Relaxed structures from a DFT study of Al on Ga's site next to a vacancy of O in InGaZnO4 (P2/m); Ga and Zn ordered in rows, on the O site with 2 Ga at 1.88 to 2.15 Å and 2 Zn at 1.97 Å

They can include metastable forms, forms that only their symmetry keeps from distorting, and reference structures, such as a clean host or a free molecule. Many lattices were held, and may come from another functional. Learned potentials proposed many of the starting structures, and made any amorphous part.

A supercell with the defect (1 Al, 23 Ga, 24 In, 95 O and 24 Zn atoms), relaxed in r2SCAN:
167
Lattice="-6.6269 -7.6318 8.5523 -6.6422 7.5823 -8.6074 -3.3892 -9.5682 -8.6349" pbc="T T T"
O -9.969 -1.783 -14.952
Ga -8.38 -2.87 -14.76
O -13.327 -5.794 -12.854
O -6.711 -5.772 -12.808
O -8.39 -2.9 -12.807
O -9.998 -5.779 -12.7
O -11.626 -2.907 -12.697
O -10.017 -0.075 -12.693
O -8.316 2.788 -12.673
In -11.679 -4.844 -11.7
In -8.358 -4.828 -11.687
In -6.694 -1.958 -11.681
In -10.01 -1.993 -11.588
In -8.324 0.902 -11.592
O -11.709 -6.766 -10.685
O -6.718 -3.878 -10.662
O -8.347 -1.032 -10.628
O -8.351 -6.737 -10.549
O -10.012 -3.908 -10.54
Zn -4.796 -6.852 -8.669
Zn -11.724 -6.755 -8.697
Zn -6.661 -3.912 -8.678
Ga -13.385 -9.585 -8.638
Ga -6.686 -9.566 -8.608
Ga -8.331 -6.743 -8.607
Ga -10.019 -3.902 -8.594
Ga -11.679 -1.047 -8.582
Zn -8.321 -1.027 -8.644
Ga -5.027 -1.013 -8.59
Ga -6.667 1.865 -8.57
O -13.474 -7.7 -8.422
O -6.674 -7.676 -8.399
O -8.391 -4.858 -8.398
O -10.048 -2.011 -8.422
O -6.703 3.752 -8.378
O -9.971 -7.641 -8.315
O -4.966 -4.876 -8.279
O -11.636 -4.815 -8.307
O -6.617 -1.967 -8.278
O -8.269 0.921 -8.292
O -13.379 -9.614 -6.485
O -6.729 -9.594 -6.456
O -15.19 -6.868 -6.452
O -8.366 -6.762 -6.462
O -10.037 -3.903 -6.463
O -11.69 -1.057 -6.479
O -9.963 -9.555 -6.381
O -11.632 -6.715 -6.368
O -13.285 -3.88 -6.358
O -3.399 -3.878 -6.433
O -8.261 -0.979 -6.352
O -5.042 -1.014 -6.436
O -9.908 1.897 -6.364
O -6.69 1.853 -6.437
O -8.325 4.738 -6.439
O -4.831 -6.765 -6.346
O -6.593 -3.857 -6.336
O -4.937 4.807 -6.316
Ga -8.34 -10.514 -6.173
Ga -9.996 -7.668 -6.178
Ga -11.652 -4.826 -6.171
Zn -11.676 -10.531 -6.103
Zn -5.005 -10.476 -6.081
Zn -13.378 -7.667 -6.13
Zn -6.641 -7.656 -6.088
Zn -8.324 -4.82 -6.082
Ga -4.981 -4.846 -6.15
Zn -9.977 -1.966 -6.069
Ga -6.639 -1.961 -6.143
Ga -8.294 0.915 -6.142
Zn -3.346 -1.946 -6.044
Zn -4.989 0.921 -6.042
Zn -6.633 3.795 -6.049
Al -3.368 -7.654 -5.847
O -10.007 -13.364 -4.154
O -8.35 -10.523 -4.228
O -9.998 -7.676 -4.233
O -11.643 -4.818 -4.227
O -5.003 -4.837 -4.199
O -13.294 -1.966 -4.232
O -6.655 -1.945 -4.201
O -8.301 0.91 -4.203
O -11.645 -10.526 -4.121
O -13.316 -7.66 -4.128
O -6.632 -7.636 -4.094
O -8.305 -4.794 -4.098
O -9.952 -1.939 -4.093
O -3.313 -1.917 -4.062
O -11.588 0.898 -4.131
O -4.962 0.941 -4.061
In -11.668 -12.449 -3.111
In -8.353 -12.438 -3.122
In -10.002 -9.583 -3.093
In -6.683 -9.569 -3.096
In -11.651 -6.726 -3.114
In -8.334 -6.715 -3.098
In -13.297 -3.867 -3.111
In -9.98 -3.857 -3.081
In -6.66 -3.848 -3.086
In -3.34 -3.837 -3.064
In -11.631 -0.999 -3.086
In -8.311 -0.991 -3.068
In -4.987 -0.979 -3.057
In -9.958 1.863 -3.092
In -5.03 -6.695 -2.983
In -1.667 -0.959 -3.04
In -6.636 1.874 -3.049
In -3.314 1.891 -3.036
O -11.668 -14.375 -2.107
O -6.715 -11.49 -2.087
O -8.354 -8.628 -2.083
O -10.007 -5.779 -2.086
O -11.656 -2.912 -2.08
O -5.019 -2.906 -2.058
O -6.665 -0.048 -2.05
O -8.369 -14.348 -2.04
O -10.002 -11.495 -1.976
O -11.657 -8.628 -1.983
O -13.284 -5.762 -1.965
O -3.368 -5.734 -2.015
O -8.311 -2.897 -1.95
O -5.039 -8.618 -1.916
O -6.686 -5.74 -1.932
O -1.672 -2.86 -1.922
O -9.969 -0.036 -1.949
O -3.32 -0.015 -1.919
Zn -10.013 -16.915 -0.124
Ga -8.588 -14.474 -0.076
Zn -6.727 -11.528 -0.103
Zn -8.339 -8.628 -0.094
Zn -9.99 -5.745 -0.104
Zn -11.644 -2.852 -0.098
Zn -4.988 -2.862 -0.077
Zn -6.644 -0.016 -0.066
Ga -10.005 -11.527 -0.03
Ga -6.681 -5.746 0.013
Zn -3.335 -5.72 -0.033
Ga -8.329 -2.882 -0.006
Ga -1.655 -2.824 0.019
O -8.42 -12.552 0.182
O -10.045 -9.632 0.156
O -11.686 -6.757 0.169
O -5.06 -6.727 0.195
O -6.704 -3.854 0.201
O -8.371 -0.993 0.185
O -1.648 -0.924 0.229
O -6.646 -9.575 0.301
O -8.288 -6.683 0.293
O -9.944 -3.804 0.282
O -3.266 -3.765 0.323
O -11.64 -0.901 0.302
O -4.917 -0.922 0.311
O -6.693 -5.762 2.137
O -8.346 -2.895 2.128
O -8.271 -8.578 2.232
O -9.918 -5.704 2.23
O -4.918 -2.83 2.257
Ga -6.664 -9.569 2.43
Ga -8.307 -6.69 2.428
Ga -9.953 -3.817 2.434
Ga -3.291 -3.787 2.448
Zn -8.343 -12.485 2.485
Zn -4.98 -6.69 2.501
Zn -6.634 -3.815 2.504
O -8.307 -6.694 4.367
In -6.628 -5.728 5.451
O -6.654 -7.618 6.522
